Relaxed surfaces of BaSiAg2O4 (I222)

Miller indices refer to the conventional cell with roughly a = 5.7 Å, b = 6.0 Å, c = 7.0 Å. A slab's termination, or an adsorbate's site, needn't be the most stable one. Unless it was free, the lattice is the bulk crystal's, which may come from another functional.

A (010) slab with H2O added as an adsorbate (6 Ag, 3 Ba, 2 H, 13 O and 3 Si atoms), relaxed in r2SCAN with the first 8 atoms held:
27
Lattice="5.8062 0 0 0 6.9163 0 0 0 23.5877" pbc="T T F"
O 0.837 2.33 6.764
O 4.965 4.591 6.767
Ag 2.847 2.104 7.498
Ag 2.954 4.817 7.506
Si 5.802 3.459 7.599
Ba 5.804 0.002 7.682
O 4.74 2.569 8.541
O 1.056 4.343 8.548
O 1.908 0.926 9.588
O 3.845 5.986 9.619
Ag 5.736 1.631 10.537
Ag 5.772 5.388 10.501
Ba 2.858 3.45 10.574
Si 2.85 6.908 10.561
O 1.884 5.934 11.476
O 3.776 0.929 11.561
O 0.994 2.635 12.402
O 4.696 4.352 12.611
Ba 0.041 6.837 13.343
Si 0.012 3.453 13.449
Ag 2.957 1.872 13.657
Ag 2.865 4.649 13.664
O 0.875 4.542 14.317
O 5.081 2.329 14.383
H 0.519 1.84 15.268
O 1.34 1.272 15.464
H 1.714 1.57 16.296

A (010) slab (6 Ag, 3 Ba, 12 O and 3 Si atoms), relaxed in r2SCAN with the first 8 atoms held:
24
Lattice="5.8062 0 0 0 6.9163 0 0 0 23.5877" pbc="T T F"
O 0.837 2.33 6.764
O 4.965 4.591 6.767
Ag 2.847 2.104 7.498
Ag 2.954 4.817 7.506
Si 5.802 3.459 7.599
Ba 5.804 0.002 7.682
O 4.74 2.569 8.541
O 1.056 4.343 8.548
O 1.936 0.936 9.594
O 3.862 5.969 9.601
Ag 5.801 1.544 10.544
Si 2.898 6.913 10.55
Ba 2.895 3.457 10.55
Ag 5.804 5.376 10.55
O 3.858 0.947 11.498
O 1.939 5.971 11.505
O 1.052 2.573 12.548
O 4.733 4.342 12.554
Ba 5.797 6.913 13.413
Si 5.795 3.456 13.497
Ag 2.945 2.098 13.595
Ag 2.84 4.809 13.605
O 4.959 2.322 14.328
O 0.826 4.586 14.332
